Relaxed structures: Pnma NiSi(001) on P21/c MoO2(10-1)

5 cells of NiSi(001) on 3 of MoO2(10-1), with [100] along [010]; the film is strained by +0.4% and −4.8% in the plane and +2.6% along its normal. The learned potential PET-MAD placed the film on the substrate, for up to three pairs of terminations. DFT then relaxed up to 6 Å on each side of the interface, with the rest of the substrate held and the rest of the film rigid, and the same atoms of each slab alone.

The strained slab of Pnma NiSi(001) alone (50 Ni and 50 Si atoms), relaxed in r2SCAN+rVV10:
100
Lattice="4.8651 0 0 0 16.7061 0 0 0 26.88" pbc="T T F"
Si 4.286 5.026 6.88
Si 4.286 15.267 6.878
Si 0.118 1.794 7.1
Si 4.803 8.401 7.389
Si 4.804 11.893 7.384
Ni 3.252 0.415 7.609
Ni 3.251 3.172 7.609
Ni 3.221 6.847 7.584
Ni 3.221 13.446 7.583
Ni 3.252 10.149 7.712
Ni 0.751 3.682 8.146
Ni 0.761 6.428 8.065
Ni 0.761 13.866 8.066
Ni 0.752 16.61 8.143
Ni 0.785 10.148 8.386
Si 2.403 5.05 8.742
Si 2.173 8.405 8.73
Si 2.172 11.891 8.731
Si 2.404 15.243 8.742
Si 2.034 1.793 8.79
Si 4.066 6.771 9.71
Si 4.065 13.524 9.709
Si 4.052 0.142 9.758
Si 4.051 3.445 9.759
Si 3.973 10.148 9.856
Ni 0.697 5.119 10.389
Ni 0.65 8.453 10.403
Ni 0.65 11.842 10.404
Ni 0.697 15.174 10.389
Ni 0.636 1.795 10.458
Ni 3.079 1.793 11.043
Ni 3.112 5.135 11.02
Ni 3.086 8.413 11.033
Ni 3.086 11.881 11.033
Ni 3.112 15.159 11.019
Si 1.6 10.147 11.64
Si 1.59 0.111 11.677
Si 1.591 3.477 11.678
Si 1.572 6.786 11.673
Si 1.572 13.508 11.674
Si 4.688 1.794 12.608
Si 4.688 5.136 12.608
Si 4.688 8.477 12.608
Si 4.688 11.818 12.608
Si 4.688 15.159 12.608
Ni 3.181 0.123 13.247
Ni 3.181 3.464 13.247
Ni 3.181 6.805 13.247
Ni 3.181 10.146 13.247
Ni 3.181 13.488 13.247
Ni 0.748 0.122 13.89
Ni 0.748 3.463 13.89
Ni 0.748 6.804 13.89
Ni 0.748 10.146 13.89
Ni 0.748 13.487 13.89
Si 2.256 1.794 14.528
Si 2.256 5.135 14.528
Si 2.256 8.476 14.528
Si 2.256 11.817 14.528
Si 2.256 15.158 14.528
Si 4.012 0.124 15.456
Si 4.012 3.466 15.456
Si 4.012 6.807 15.456
Si 4.012 10.148 15.456
Si 4.012 13.489 15.456
Ni 0.65 1.794 16.095
Ni 0.65 5.136 16.095
Ni 0.65 8.477 16.095
Ni 0.65 11.818 16.095
Ni 0.65 15.159 16.095
Ni 3.098 1.794 16.718
Ni 3.098 5.136 16.718
Ni 3.098 8.477 16.718
Ni 3.098 11.818 16.718
Ni 3.098 15.159 16.718
Si 1.592 0.124 17.322
Si 1.592 3.466 17.322
Si 1.592 6.807 17.322
Si 1.592 10.148 17.322
Si 1.592 13.489 17.322
Si 4.694 1.796 18.351
Si 4.694 5.137 18.351
Si 4.694 8.478 18.351
Si 4.694 11.819 18.351
Si 4.694 15.161 18.351
Ni 3.219 0.125 18.854
Ni 3.219 3.467 18.854
Ni 3.219 6.808 18.854
Ni 3.219 10.149 18.854
Ni 3.219 13.49 18.854
Ni 0.818 0.125 19.5
Ni 0.818 3.466 19.5
Ni 0.818 6.807 19.5
Ni 0.818 10.149 19.5
Ni 0.818 13.49 19.5
Si 2.267 1.794 19.976
Si 2.267 5.135 19.976
Si 2.267 8.476 19.976
Si 2.267 11.818 19.976
Si 2.267 15.159 19.976
